Relaxed point defects in Sr2Hf3O8 (C2/m)

Each is one defect in a periodic cell, named by the atoms that it adds and removes. Nearby atoms may have rearranged, and its site needn't be the most stable one. Unless it was free, the lattice is the bulk crystal's, which may come from another functional.

One interstitial P atom (Hf15O40PSr10, charge +4, atomic moments summing to 0.5 μB), loosely relaxed in r2SCAN:
66
Lattice="-7.8533 -3.2577 5.1049 2.0821 -3.2577 10.1967 -5.9296 9.7732 0.0043" pbc="T T T"
O -1.462 1.427 0.585
O -5.638 3.207 2.037
Hf -7.018 4.766 2.512
O -8.106 6.474 2.674
Hf -6.863 7.979 2.662
O -2.298 3.288 2.796
O -2.152 -0.093 2.924
Sr -4.319 3.195 4.223
Sr -10.038 6.516 4.179
O -6.491 -1.807 4.447
O -6.521 1.782 4.492
O -6.498 4.615 4.495
O -0.686 -1.494 4.651
Hf -2.102 -0.006 5.031
Hf -7.909 3.189 5.053
O -3.366 5.02 5.547
O -11.987 5.556 5.52
O -3.501 -1.399 5.614
O -9.319 4.606 5.613
O -3.425 1.413 5.66
O -9.293 1.792 5.671
Sr -5.66 -0.01 5.935
Sr -5.676 6.405 5.94
Sr -11.494 3.032 5.96
P -11.951 5.962 7.001
O -7.065 -2.677 7.129
O -1.667 -0.079 7.119
O -7.527 3.305 7.155
Hf -2.954 4.774 7.396
O -7.73 6.512 7.379
O -7.542 0.043 7.516
O -4.65 -3.394 7.551
Hf -2.923 -1.603 7.573
Hf -2.968 1.73 7.648
Hf -8.802 4.844 7.561
Hf -8.857 -1.436 7.723
Hf -8.823 1.559 7.668
O -12.521 4.802 7.803
O -4.228 3.283 7.893
O -4.251 -0.009 8.086
O -10.131 3.233 8.098
O -4.177 6.35 8.163
Sr -0.239 0.013 9.302
Sr -6.132 3.288 9.454
O -2.531 -1.479 9.568
O -2.459 1.343 9.592
O -8.356 1.903 9.64
O -8.436 4.722 9.606
O -8.499 -1.856 9.672
Sr -6.456 -3.321 9.997
Hf -3.914 -0.047 10.145
Hf -9.782 3.285 10.129
O -5.291 1.393 10.72
O -5.339 -1.389 10.754
O -11.272 4.52 10.787
O -4.905 5.08 10.859
Sr -1.589 -3.231 10.979
Sr -7.56 0.033 10.971
O -9.469 3.166 12.268
O -3.51 -3.278 12.455
O -9.487 0.018 12.59
Hf -4.75 -4.818 12.678
Hf -4.839 -1.762 12.707
O -6.157 -3.335 12.769
O -6.203 -0.061 13.188
Hf -5.881 -6.332 15.207

One interstitial Mg atom (Hf15MgO40Sr10), loosely relaxed in r2SCAN:
66
Lattice="-7.8533 -3.2577 5.1049 2.0821 -3.2577 10.1967 -5.9296 9.7732 0.0043" pbc="T T T"
O -1.383 1.429 0.462
Mg -3.771 2.661 1.634
O -5.536 3.368 2.003
O -5.552 6.473 2.358
Hf -1.198 1.676 2.52
Hf -6.89 4.976 2.565
Hf -6.838 8.044 2.574
O -2.433 3.561 2.747
O -8.166 6.503 2.791
O -2.297 -0.256 3.078
Sr -10.134 6.541 4.27
O -6.413 -1.875 4.519
O -6.437 1.812 4.53
Sr -4.273 3.227 4.544
O -6.434 4.65 4.546
O -0.436 -1.419 4.582
Hf -1.947 -0.082 5.095
Hf -7.878 3.249 5.055
Hf -13.765 6.508 5.128
O -9.282 1.851 5.611
O -9.26 4.686 5.644
O -3.372 1.316 5.705
O -3.329 5.106 5.678
O -3.335 -1.479 5.759
Sr -5.604 -0.068 5.949
Sr -11.47 3.253 5.928
Sr -5.551 6.489 5.931
O -7.489 3.28 7.133
O -7.566 -3.234 7.193
O -1.563 -0.028 7.196
O -7.637 -0.056 7.404
O -7.486 6.532 7.507
Hf -8.77 1.576 7.622
Hf -2.854 1.698 7.639
Hf -8.813 4.964 7.644
Hf -2.85 -1.722 7.734
Hf -2.859 4.812 7.66
O -4.168 3.241 7.808
O -4.159 -3.248 7.953
O -4.236 -0.007 8.109
O -10.118 3.323 8.109
O -4.189 6.462 8.13
Sr -0.09 0.034 9.215
Sr -6.141 3.28 9.34
Sr -6.182 -3.244 9.393
O -8.523 -1.824 9.613
O -2.465 1.412 9.649
O -8.345 1.842 9.613
O -8.336 4.614 9.611
O -2.413 -1.308 9.794
Hf -4.006 0.072 10.108
Hf -9.784 3.241 10.165
O -11.212 4.633 10.738
O -5.269 -1.398 10.762
O -5.352 1.438 10.755
O -5.205 5.051 10.761
Sr -7.506 -0.021 10.999
Sr -1.491 -3.454 11.054
O -9.409 3.23 12.252
O -3.497 -3.393 12.455
O -9.419 -0.024 12.537
Hf -4.808 -4.865 12.72
Hf -4.679 -1.762 12.724
O -6.044 -3.254 12.899
O -6.068 -0.027 13.192
O -10.245 1.842 14.744

One interstitial Mg atom (Hf15MgO40Sr10, charge +1, atomic moments summing to 0.5 μB), loosely relaxed in r2SCAN:
66
Lattice="-7.8533 -3.2577 5.1049 2.0821 -3.2577 10.1967 -5.9296 9.7732 0.0043" pbc="T T T"
O -1.48 1.439 0.502
Mg -3.741 2.703 1.459
O -5.51 3.299 2.018
O -5.563 6.488 2.347
Hf -1.107 1.663 2.545
Hf -6.882 4.981 2.578
Hf -6.853 8.051 2.566
O -2.419 3.422 2.687
O -8.161 6.506 2.808
O -2.29 -0.175 3.073
Sr -10.143 6.534 4.292
O -6.445 -1.841 4.524
O -6.44 1.808 4.527
Sr -4.267 3.227 4.508
O -0.454 -1.415 4.563
O -6.429 4.643 4.55
Hf -1.94 -0.07 5.112
Hf -7.874 3.241 5.066
O -9.294 1.839 5.609
O -3.353 1.34 5.71
O -9.257 4.677 5.655
O -3.342 5.094 5.689
O -3.32 -1.479 5.763
Sr -11.484 3.277 5.905
Sr -5.552 6.502 5.932
Sr -5.587 -0.051 5.953
O -7.503 3.234 7.141
O -7.569 -3.197 7.181
O -1.559 -0.023 7.202
O -7.622 -0.055 7.417
O -7.484 6.513 7.524
Hf -8.796 1.568 7.616
Hf -2.84 -1.728 7.731
Hf -2.848 1.704 7.659
Hf -2.874 4.81 7.674
Hf -8.816 4.955 7.652
O -4.169 3.238 7.841
O -4.149 -3.254 7.964
O -4.218 -0.02 8.118
O -10.127 3.279 8.104
O -4.194 6.504 8.121
Sr -0.054 0.047 9.164
Sr -6.147 3.261 9.346
Sr -6.173 -3.256 9.407
O -8.483 -1.828 9.635
O -8.379 1.803 9.607
O -8.336 4.586 9.614
O -2.45 1.386 9.675
O -2.38 -1.309 9.82
Hf -4.024 0.065 10.11
Hf 2.064 -3.235 10.189
Hf -9.791 3.219 10.168
O -11.189 4.634 10.734
O -5.282 -1.393 10.752
O -5.333 1.437 10.774
O -5.223 5.071 10.759
Sr -1.505 -3.463 11.02
Sr -7.514 -0.013 11.022
O -9.41 3.236 12.258
O -3.48 -3.323 12.484
O -9.418 -0.012 12.581
Hf -4.771 -4.85 12.708
Hf -4.727 -1.748 12.724
O -6.049 -3.26 12.847
O -6.07 -0.03 13.196
O -10.284 1.875 14.758

One interstitial Mg atom (Hf30MgO80Sr20, charge +2), relaxed in r2SCAN:
131
Lattice="-9.9354 -6.5154 -5.0918 -9.9354 6.5154 -5.0918 9.777 -3.2577 -10.2054" pbc="T T T"
O -9.767 -3.237 -18.327
Hf -5.23 -4.795 -17.893
O -6.431 -3.189 -17.647
Sr -2.79 -6.518 -16.244
Sr -8.386 -3.239 -16.105
Sr -2.436 0.001 -16.028
O -4.779 -5.102 -15.888
O -10.565 -1.824 -15.864
O -4.621 -1.418 -15.811
O -4.621 1.421 -15.81
Hf -12.025 -3.245 -15.288
Hf -6.052 0.002 -15.253
O -1.467 -8.144 -14.818
O -1.47 -4.886 -14.817
O -7.575 -5.104 -14.732
O -1.613 -1.951 -14.748
O -13.434 -1.836 -14.743
O -7.48 -1.402 -14.725
O -1.612 1.952 -14.749
Sr -3.825 -3.308 -14.486
Sr -9.699 -0.002 -14.424
O -5.776 -6.515 -13.255
O 0.181 -6.515 -13.23
O -11.672 -3.252 -13.24
O 0.169 -3.279 -13.235
O -5.726 0 -13.188
O 0.137 0 -13.07
O -5.756 -3.273 -12.966
O -11.674 -0.011 -12.951
Hf 4.706 -1.722 -12.802
Hf -1.135 -1.551 -12.764
Hf -1.136 1.55 -12.765
Hf -1.127 -8.073 -12.718
Hf -1.126 -4.957 -12.719
Hf -7.073 -4.803 -12.748
Hf -7.039 -1.718 -12.735
Hf -12.991 -1.54 -12.747
Hf -7.036 1.714 -12.726
O 3.503 -3.326 -12.556
O -2.437 -0.001 -12.577
O -2.389 -6.514 -12.467
O -8.356 -3.246 -12.531
O -14.274 0.015 -12.517
O -2.425 -3.318 -12.294
O 3.408 -0.002 -12.319
O -2.427 3.318 -12.302
O 3.594 -6.513 -12.231
O -8.358 -0.006 -12.243
Sr -10.331 -3.256 -11.058
Sr -4.397 -6.506 -11.013
Sr 1.553 -3.276 -11.012
Sr -4.377 -0.009 -11
Sr -16.205 0.05 -10.997
O -6.612 -5.097 -10.757
O -0.623 -4.694 -10.773
O -12.55 -1.856 -10.758
O -0.678 -1.851 -10.797
O 5.155 -1.417 -10.795
O -12.455 1.847 -10.75
O -0.687 1.853 -10.798
O -6.595 -1.421 -10.74
O -6.601 1.397 -10.728
Hf -8.02 -6.503 -10.202
Hf -2.074 -3.27 -10.188
Hf -8.004 -0.013 -10.195
Hf 3.735 -0.002 -10.23
O -15.409 -1.84 -9.672
O -3.494 1.861 -9.663
O -9.471 -5.079 -9.618
O 2.459 -5.107 -9.623
O -3.482 -4.676 -9.634
O -3.476 -1.864 -9.645
O -9.464 -1.434 -9.618
O 2.363 -1.417 -9.631
O -9.407 1.405 -9.593
O -15.25 1.845 -9.595
Sr -5.697 -3.267 -9.377
Sr 6.108 -3.208 -9.389
Sr -11.644 -0.018 -9.378
Sr 0.183 0.003 -9.392
Sr -5.717 3.267 -9.391
O -13.688 -3.26 -8.16
O -7.669 -6.456 -8.096
O -1.706 -3.263 -8.141
O -7.667 -0.06 -8.089
O -13.503 3.259 -8.072
O -7.705 -3.259 -7.923
O -1.748 0.012 -7.879
O 4.184 -3.242 -7.85
O -13.599 -0.069 -7.836
O -7.657 3.259 -7.814
Hf -8.968 -4.816 -7.672
Hf -8.967 -1.7 -7.672
Hf -3.023 -1.549 -7.652
Hf -3.058 1.544 -7.665
Hf -3.021 -4.97 -7.643
Hf 2.864 -1.708 -7.647
Hf -14.8 1.537 -7.591
Hf -8.958 1.708 -7.626
Hf -8.96 4.809 -7.627
O 1.589 -3.269 -7.42
O -4.343 -0.016 -7.45
O -10.231 3.258 -7.32
O -10.276 -3.258 -7.161
O -10.263 -0.021 -7.155
O 1.547 0.006 -7.158
O -4.368 3.258 -7.203
O -4.318 -3.258 -7.136
Sr -0.342 -3.26 -5.907
Sr -6.267 -0.049 -5.91
O -2.522 -1.841 -5.668
O 3.317 -1.394 -5.654
O -2.618 1.849 -5.676
O -8.625 -4.887 -5.573
O -8.627 -1.629 -5.573
O -8.482 1.305 -5.642
O -8.482 5.209 -5.642
Hf -9.935 -6.494 -5.093
Mg -9.936 -3.258 -5.092
Hf -3.894 -3.256 -5.069
Hf -9.936 -0.021 -5.092
Hf -4.043 3.256 -5.138
O -5.474 1.836 -4.581
O -5.314 -1.84 -4.504
O 0.52 -1.406 -4.502
Sr -7.659 3.257 -4.363
Sr -1.712 0.018 -4.287
Sr -7.305 -3.255 -4.147
O -3.662 0.069 -2.744
Hf -4.865 -1.535 -2.498
O -0.327 0.021 -2.064

One interstitial Ni atom (Hf15NiO40Sr10, charge +4), loosely relaxed in r2SCAN:
66
Lattice="-7.8533 -3.2577 5.1049 2.0821 -3.2577 10.1967 -5.9296 9.7732 0.0043" pbc="T T T"
Hf -0.037 0.001 0.018
O -1.194 1.778 0.446
O -5.6 3.147 2.109
O -5.616 6.535 2.329
Hf -6.875 4.957 2.558
Hf -6.915 8.068 2.578
O -2.178 3.266 2.826
O -8.175 6.49 2.808
O -2.261 0.104 3.024
Sr -4.109 3.289 4.279
Sr -10.067 6.462 4.331
O -0.489 -1.378 4.519
O -6.362 4.52 4.557
O -6.684 -1.496 4.682
O -6.668 1.475 4.683
Ni -7.858 -0.004 5.118
Hf -1.85 0.034 5.148
Hf -7.828 3.251 5.116
O -3.251 -1.409 5.621
O -9.031 1.489 5.554
O -9.317 4.492 5.648
O -3.263 1.474 5.695
O -3.296 5.101 5.709
Sr -11.581 3.299 5.908
Sr -5.565 6.482 5.89
Sr -5.215 -0.003 5.984
O -7.493 -0.001 7.019
O -7.549 -3.229 7.163
O -1.583 0.012 7.183
O -7.522 3.219 7.182
O -7.523 6.463 7.396
Hf -2.876 -1.773 7.624
Hf -8.813 4.931 7.642
O -4.194 -3.296 7.738
Hf -8.822 -1.584 7.717
Hf -8.804 1.58 7.724
Hf -2.906 1.766 7.704
Hf -2.895 4.832 7.69
O -4.188 3.305 7.937
O -4.197 -0.018 8.149
O -10.124 3.158 8.116
O -4.189 6.543 8.153
Sr -6.115 -3.278 9.29
Sr -0.564 0 9.347
Sr -6.145 3.286 9.441
O -8.277 -1.79 9.62
O -2.517 -1.48 9.633
O -8.415 4.665 9.624
O -2.531 1.4 9.708
O -8.327 1.828 9.654
Hf -3.932 -0.043 10.185
Hf -9.781 3.253 10.218
O -5.362 -1.474 10.811
O -5.293 1.372 10.811
O -11.236 4.678 10.782
O -5.349 5.247 10.778
Sr -1.672 -3.294 11.049
Sr -7.52 0.011 11.145
O -9.439 3.351 12.321
O -3.606 -3.274 12.501
Hf -4.831 -4.85 12.707
Hf -4.812 -1.678 12.712
O -9.439 0.029 12.693
O -6.085 -0.032 13.272
O -6.139 -3.264 13.416
O -10.25 2.016 14.791

One interstitial Ni atom (Hf15NiO40Sr10), loosely relaxed in r2SCAN:
66
Lattice="-7.8533 -3.2577 5.1049 2.0821 -3.2577 10.1967 -5.9296 9.7732 0.0043" pbc="T T T"
O -1.379 1.413 0.531
Ni -3.842 3.214 2.089
O -5.651 3.261 2.054
O -5.605 6.522 2.323
Hf -6.908 4.992 2.532
Hf -6.894 8.07 2.53
O -8.202 6.526 2.749
O -2.2 3.277 2.811
O -2.246 -0.014 2.999
Sr -10.154 6.502 4.276
O -6.415 -1.879 4.526
O -0.483 -1.407 4.513
O -6.485 1.837 4.547
O -6.491 4.69 4.543
Sr -4.384 3.273 4.695
Hf -1.911 -0.008 5.065
Hf -7.916 3.264 5.055
O -3.33 -1.422 5.607
O -3.352 1.353 5.638
O -9.277 1.839 5.656
O -9.313 4.654 5.651
O -3.323 5.17 5.657
Sr -5.555 -0.038 5.885
Sr -5.542 6.548 5.893
Sr -11.493 3.21 5.951
O -1.562 0 7.138
O -7.491 3.267 7.136
O -7.489 -3.261 7.153
O -7.495 0 7.427
O -7.511 6.519 7.373
Hf -2.886 -1.716 7.595
Hf -8.789 -1.565 7.626
Hf -8.76 1.581 7.638
Hf -2.869 1.697 7.603
Hf -2.851 4.814 7.626
Hf -8.803 4.976 7.629
O -4.189 3.263 7.719
O -4.183 -3.259 7.829
O -4.202 -0.007 8.091
O -10.092 3.278 8.124
O -4.19 6.507 8.11
Sr -6.113 3.279 9.347
Sr -6.129 -3.258 9.36
Sr -0.241 -0.007 9.375
O -8.346 -1.853 9.617
O -2.435 -1.426 9.565
O -2.459 1.441 9.575
O -8.317 1.874 9.626
O -8.331 4.696 9.619
Hf -3.833 -0.007 10.152
Hf -9.742 3.284 10.183
Hf -3.838 6.496 10.177
O -5.251 -1.424 10.746
O -5.256 1.42 10.732
O -11.168 4.686 10.747
O -5.263 5.106 10.74
Sr -1.551 -3.21 11.022
Sr -7.45 -0.001 10.968
O -9.405 3.258 12.267
O -3.517 -3.28 12.532
O -9.433 -0.005 12.467
Hf -4.809 -4.823 12.739
Hf -4.813 -1.744 12.742
O -6.113 -3.276 12.965
O -6.131 0.001 13.192
O -10.289 1.809 14.724

One interstitial Ni atom (Hf15NiO40Sr10, charge +1, atomic moments summing to 1 μB), loosely relaxed in r2SCAN:
66
Lattice="-7.8533 -3.2577 5.1049 2.0821 -3.2577 10.1967 -5.9296 9.7732 0.0043" pbc="T T T"
O -1.485 1.435 0.544
Ni -3.685 2.682 1.375
O -5.48 3.289 2.057
O -5.575 6.525 2.34
Hf -6.864 8.075 2.549
Hf -6.886 5.003 2.579
O -2.393 3.25 2.678
O -8.167 6.532 2.805
O -2.278 -0.041 3.031
Sr -10.152 6.534 4.296
Sr -4.265 3.268 4.419
O -6.45 -1.826 4.529
O -0.479 -1.386 4.535
O -6.434 1.837 4.53
O -6.435 4.672 4.555
Hf -1.934 -0.021 5.1
Hf -7.86 3.254 5.079
O -9.292 1.861 5.621
O -3.313 -1.45 5.731
O -3.371 1.369 5.653
O -9.255 4.688 5.66
O -3.362 5.129 5.666
Sr -5.573 -0.019 5.938
Sr -11.492 3.277 5.898
Sr -5.558 6.537 5.918
O -7.526 -3.2 7.163
O -1.569 0.013 7.175
O -7.523 3.21 7.157
O -7.586 -0.009 7.426
O -7.497 6.523 7.498
Hf -8.838 1.572 7.615
Hf -2.881 1.74 7.615
Hf -2.888 4.831 7.645
Hf -8.818 4.975 7.649
Hf -2.85 -1.696 7.699
Hf -8.835 -1.581 7.653
O -4.195 3.274 7.809
O -4.148 -3.237 7.947
O -4.197 -0.016 8.131
O -10.141 3.262 8.106
O -4.2 6.544 8.11
Sr -0.116 0.077 9.218
Sr -6.147 3.258 9.346
Sr -6.149 -3.232 9.407
O -8.416 -1.821 9.645
O -2.479 1.476 9.599
O -8.409 1.801 9.608
O -8.336 4.603 9.612
O -2.347 -1.31 9.789
Hf 2.06 -3.23 10.164
Hf -3.915 0.086 10.153
Hf -9.793 3.244 10.175
O -11.182 4.674 10.737
O -5.239 -1.372 10.75
O -5.288 1.447 10.783
O -5.24 5.094 10.751
Sr -1.529 -3.402 10.99
Sr -7.481 0.009 11.019
O -9.416 3.262 12.257
O -3.47 -3.272 12.515
O -9.443 0.02 12.516
Hf -4.775 -4.811 12.714
Hf -4.751 -1.719 12.724
O -6.062 -3.236 12.872
O -6.071 0.001 13.202
O -10.298 1.88 14.738

One interstitial Ni atom (Hf15NiO40Sr10, charge +3, atomic moments summing to 1 μB), loosely relaxed in r2SCAN:
66
Lattice="-7.8533 -3.2577 5.1049 2.0821 -3.2577 10.1967 -5.9296 9.7732 0.0043" pbc="T T T"
O -1.294 1.636 0.467
O -5.592 3.18 2.081
O -5.604 6.533 2.301
Hf -6.876 4.969 2.544
Hf -6.904 8.061 2.562
O -2.192 3.267 2.808
O -8.176 6.498 2.805
O -2.259 0.076 3.02
Sr -4.146 3.279 4.278
Sr -10.097 6.488 4.321
O -0.47 -1.378 4.513
O -6.369 4.578 4.535
O -6.608 -1.604 4.643
O -6.558 1.62 4.636
Ni -7.853 -0.001 5.104
Hf -1.831 0.041 5.126
Hf -7.818 3.269 5.101
O -3.242 -1.399 5.612
O -9.097 1.602 5.564
O -9.298 4.551 5.641
O -3.252 1.467 5.675
O -3.298 5.103 5.685
Sr -5.229 0.006 5.932
Sr -11.536 3.285 5.889
Sr -5.551 6.496 5.891
O -7.517 0 6.992
O -7.537 -3.247 7.153
O -1.565 0.016 7.175
O -7.514 3.241 7.173
O -7.517 6.481 7.4
Hf -2.872 -1.752 7.614
Hf -8.809 4.942 7.631
O -4.185 -3.278 7.746
Hf -8.836 -1.587 7.666
Hf -8.82 1.588 7.675
Hf -2.897 1.751 7.685
Hf -2.89 4.831 7.671
O -4.181 3.292 7.902
O -4.205 -0.017 8.123
O -10.126 3.188 8.106
O -4.185 6.531 8.13
Sr -6.111 -3.271 9.29
Sr -0.541 -0.007 9.366
Sr -6.147 3.276 9.411
O -8.273 -1.793 9.594
O -2.517 -1.469 9.623
O -8.331 1.832 9.626
O -8.399 4.669 9.618
O -2.528 1.399 9.686
Hf -3.937 -0.042 10.172
Hf -9.776 3.257 10.203
Hf -3.881 6.502 10.202
O -5.348 -1.466 10.81
O -5.299 1.377 10.785
O -11.22 4.682 10.782
O -5.33 5.193 10.767
Sr -1.622 -3.28 11.02
Sr -7.511 0.012 11.114
O -9.425 3.327 12.301
O -3.577 -3.269 12.49
Hf -4.803 -4.847 12.729
Hf -4.786 -1.672 12.739
O -9.438 0.019 12.656
O -6.084 -0.012 13.25
O -6.106 -3.26 13.411
O -10.253 1.964 14.767

One interstitial Ni atom (Hf30NiO80Sr20, charge +2, atomic moments summing to 1.9 μB), relaxed in r2SCAN:
131
Lattice="-9.9354 -6.5154 -5.0918 -9.9354 6.5154 -5.0918 9.777 -3.2577 -10.2054" pbc="T T T"
O -9.764 -3.24 -18.327
Hf -5.213 -4.795 -17.885
O -6.432 -3.2 -17.646
Sr -2.756 -6.516 -16.226
Sr -8.38 -3.238 -16.104
Sr -2.436 0.001 -16.043
O -4.769 -5.101 -15.881
O -10.567 -1.821 -15.871
O -4.628 -1.414 -15.816
O -4.628 1.416 -15.816
Hf -0.159 -9.762 -15.296
Hf -12.025 -3.243 -15.287
Hf -6.061 0.002 -15.258
O -1.472 -8.16 -14.821
O -1.473 -4.87 -14.821
O -7.568 -5.105 -14.729
O -1.613 -1.947 -14.748
O -13.433 -1.835 -14.746
O -7.484 -1.404 -14.719
O -1.616 1.948 -14.747
Sr -3.831 -3.302 -14.488
Sr -9.699 -0.001 -14.428
O -5.768 -6.516 -13.248
O 0.193 -6.516 -13.216
O -11.668 -3.251 -13.239
O 0.172 -3.276 -13.237
O -5.73 -0.001 -13.191
O 0.138 0.001 -13.056
O -5.756 -3.272 -12.963
O -11.676 -0.008 -12.955
Hf 4.722 -1.722 -12.793
Hf -1.134 -1.552 -12.762
Hf -12.988 -1.54 -12.751
Hf -1.137 1.551 -12.761
Hf -1.121 -8.074 -12.727
Hf -1.12 -4.956 -12.728
Hf -7.069 -4.806 -12.744
Hf -7.041 -1.718 -12.73
Hf -7.039 1.713 -12.722
O 3.504 -3.316 -12.553
O -2.434 -0.002 -12.567
O -2.383 -6.515 -12.481
O -8.354 -3.25 -12.526
O -14.273 0.014 -12.519
O -2.422 -3.318 -12.297
O 3.423 -0.002 -12.311
O -2.425 3.319 -12.302
O 3.581 -6.514 -12.236
O -8.361 -0.007 -12.243
Sr -10.33 -3.257 -11.053
Sr -4.392 -6.508 -11.018
Sr 1.557 -3.278 -11.012
Sr -16.198 0.044 -10.993
Sr -4.382 -0.009 -10.995
O -6.61 -5.098 -10.752
O -0.626 -4.697 -10.781
O -12.546 -1.854 -10.762
O -0.676 -1.855 -10.796
O 5.168 -1.418 -10.789
O -12.461 1.847 -10.752
O -0.683 1.856 -10.795
O -6.596 -1.423 -10.736
O -6.602 1.396 -10.725
Hf -8.019 -6.501 -10.2
Hf -2.075 -3.273 -10.189
Hf -8.004 -0.015 -10.195
Hf 3.75 -0.002 -10.223
O -15.402 -1.844 -9.665
O -3.492 1.862 -9.664
O -9.468 -5.077 -9.609
O 2.455 -5.106 -9.619
O -3.484 -4.676 -9.638
O -3.477 -1.866 -9.647
O -9.462 -1.437 -9.61
O 2.369 -1.417 -9.629
O -9.411 1.401 -9.594
O -15.261 1.843 -9.6
Sr -5.702 -3.266 -9.372
Sr 6.098 -3.215 -9.388
Sr -11.649 -0.02 -9.377
Sr 0.186 0.001 -9.388
Sr -5.712 3.266 -9.394
O -13.675 -3.26 -8.154
O -7.671 -6.456 -8.093
O -1.707 -3.265 -8.142
O -7.669 -0.061 -8.087
O -13.516 3.259 -8.079
O -7.71 -3.259 -7.908
O -1.749 0.008 -7.88
O 4.181 -3.244 -7.846
O -13.598 -0.058 -7.835
O -7.659 3.259 -7.823
Hf -8.974 -4.817 -7.661
Hf -8.973 -1.699 -7.662
Hf -3.025 -1.552 -7.653
Hf -3.055 1.544 -7.668
Hf -3.025 -4.968 -7.645
Hf 2.867 -1.706 -7.645
Hf -14.816 1.536 -7.597
Hf -8.957 1.707 -7.628
Hf -8.96 4.809 -7.628
O -4.339 -0.014 -7.452
O 1.591 -3.266 -7.418
O -10.232 3.257 -7.333
O -10.287 -3.258 -7.174
O -10.266 -0.018 -7.154
O 1.548 0.006 -7.156
O -4.364 3.258 -7.199
O -4.325 -3.258 -7.142
Sr -0.344 -3.26 -5.91
Sr -6.257 -0.043 -5.91
O -2.528 -1.842 -5.668
O 3.318 -1.392 -5.65
O -2.613 1.848 -5.679
O -8.621 -4.904 -5.569
O -8.622 -1.614 -5.569
O -8.478 1.309 -5.642
O -8.481 5.204 -5.642
Ni -9.935 -3.258 -5.092
Hf -3.909 -3.256 -5.075
Hf -9.935 -0.012 -5.094
Hf -4.033 3.256 -5.131
O -5.466 1.841 -4.574
O -5.326 -1.84 -4.509
O 0.517 -1.404 -4.502
Sr -1.715 0.02 -4.285
Sr -7.658 3.257 -4.347
Sr -7.338 -3.257 -4.163
O -3.662 0.057 -2.745
Hf -4.881 -1.536 -2.505
O -0.331 0.018 -2.061
